Relaxed structures: Pnna BiNbO4(010) on Pbcn MgNb2O6(100)

1 cell of BiNbO4(010) on 1 of MgNb2O6(100), with [001] along [001]; the film is strained by +0.7% and +0.1% in the plane and −0.5% along its normal. The learned potential PET-MAD placed the film on the substrate, for up to three pairs of terminations. DFT then relaxed up to 6 Å on each side of the interface, with the rest of the substrate held and the rest of the film rigid, and the same atoms of each slab alone.

The interface (8 Bi, 6 Mg, 20 Nb and 68 O atoms), relaxed in r2SCAN+rVV10:
102
Lattice="5.0143 0 0 0 5.6844 0 0 0 57.6" pbc="T T F"
Mg 3.998 4.141 7.156
O 3.194 2.431 7.495
O 0.052 0.307 7.714
O 0.667 3.428 7.673
O 2.66 5.32 7.773
Nb 3.706 1.192 8.663
Nb 1.221 4.658 8.837
O 2.055 0.807 9.899
O 4.57 4.962 9.978
O 4.615 2.15 10.116
O 2.126 3.562 10.155
Nb 1.233 1.805 11.346
Nb 3.752 3.886 11.356
O 2.867 2.243 12.261
O 0.36 3.442 12.261
O 0.442 0.645 12.484
O 2.949 5.04 12.484
Mg 3.761 0.938 13.605
Mg 1.254 4.747 13.605
O 2.065 0.645 14.726
O 4.572 5.04 14.726
O 4.654 2.243 14.949
O 2.147 3.442 14.949
Nb 1.264 1.794 15.861
Nb 3.771 3.89 15.861
O 2.911 2.14 17.061
O 0.403 3.544 17.061
O 0.403 0.702 17.227
O 2.911 4.982 17.227
Nb 3.771 1.048 18.427
Nb 1.264 4.636 18.427
O 2.147 0.6 19.339
O 4.654 5.085 19.339
O 4.572 2.197 19.563
O 2.065 3.487 19.563
Mg 1.254 1.904 20.683
Mg 3.761 3.78 20.683
O 2.949 2.197 21.804
O 0.442 3.487 21.804
O 0.36 0.6 22.028
O 2.867 5.085 22.028
Nb 3.759 1.049 22.932
Nb 1.242 4.632 22.947
O 2.139 0.691 24.127
O 4.605 4.993 24.167
O 4.579 2.173 24.307
O 2.098 3.6 24.338
Nb 1.224 1.779 25.431
Nb 3.741 3.951 25.596
O 2.736 2.352 26.438
O 0.522 0.51 26.488
O 0.27 3.314 26.505
O 2.966 4.916 26.933
Mg 1.553 3.84 28.13
Bi 4.173 1.059 28.17
O 0.938 2.073 28.986
O 0.133 4.966 29.037
O 2.885 3.494 29.845
O 3.109 0.613 30.156
Nb 1.66 1.717 30.735
Nb 4.206 4.511 30.682
O 0.371 3.248 31.408
O 0.581 0.422 31.452
O 2.592 2.264 32.405
O 3.422 5.025 32.446
Bi 4.098 1.277 33.572
Bi 1.849 4.118 33.575
O 2.551 0.335 34.726
O 3.397 3.178 34.728
O 0.457 1.945 35.797
O 0.479 4.787 35.799
Nb 1.722 0.78 36.475
Nb 4.226 3.622 36.473
O 3.014 1.918 37.154
O 2.936 4.76 37.153
O 0.885 0.349 38.224
O 0.047 3.188 38.225
Bi 4.355 1.297 39.374
Bi 1.589 4.135 39.38
O 0.891 2.234 40.527
O 0.042 5.078 40.529
O 2.989 0.633 41.606
O 2.953 3.479 41.604
Nb 1.718 1.795 42.28
Nb 4.227 4.638 42.279
O 0.43 0.652 42.957
O 0.498 3.492 42.955
O 2.553 2.226 44.033
O 3.396 5.065 44.036
Bi 4.098 1.277 45.182
Bi 1.849 4.118 45.186
O 3.437 3.195 46.271
O 2.565 0.343 46.372
O 0.48 2.01 47.365
O 0.391 4.902 47.382
Nb 4.355 3.539 48.021
Nb 1.747 0.818 48.138
O 2.991 2.013 48.704
O 2.875 4.67 48.68
O 0.165 3.346 49.76
O 1.099 0.366 49.909
Bi 1.873 4.215 50.47

The strained slab of Pnna BiNbO4(010) alone (8 Bi, 8 Nb and 32 O atoms), relaxed in r2SCAN+rVV10:
48
Lattice="5.0143 0 0 0 5.6844 0 0 0 35.84" pbc="T T F"
Bi 3.986 1.451 6.968
O 4.835 5.205 7.423
O 0.833 2.146 7.527
O 3.206 3.192 8.46
O 2.948 0.619 8.642
Nb 4.226 4.627 9.108
Nb 1.582 1.898 9.284
O 0.423 0.628 9.907
O 0.625 3.561 9.869
O 3.387 5.008 10.902
O 2.541 2.194 11.013
Bi 4.111 1.255 12.115
Bi 1.862 4.097 12.118
O 2.563 0.314 13.269
O 3.409 3.156 13.271
O 0.47 1.924 14.34
O 0.492 4.766 14.342
Nb 1.734 0.758 15.018
Nb 4.239 3.601 15.016
O 3.027 1.896 15.696
O 2.949 4.739 15.696
O 0.898 0.327 16.767
O 0.06 3.166 16.768
Bi 4.367 1.276 17.917
Bi 1.602 4.114 17.923
O 0.904 2.212 19.07
O 0.054 5.056 19.072
O 3.002 0.612 20.149
O 2.965 3.457 20.147
Nb 1.731 1.774 20.823
Nb 4.239 4.616 20.821
O 0.443 0.63 21.499
O 0.511 3.47 21.497
O 2.565 2.205 22.576
O 3.408 5.044 22.578
Bi 4.111 1.255 23.725
Bi 1.862 4.097 23.729
O 3.45 3.174 24.813
O 2.578 0.322 24.915
O 0.492 1.988 25.908
O 0.404 4.881 25.925
Nb 4.367 3.518 26.564
Nb 1.759 0.796 26.681
O 3.003 1.991 27.246
O 2.887 4.648 27.223
O 0.178 3.325 28.303
O 1.112 0.344 28.452
Bi 1.885 4.194 29.013
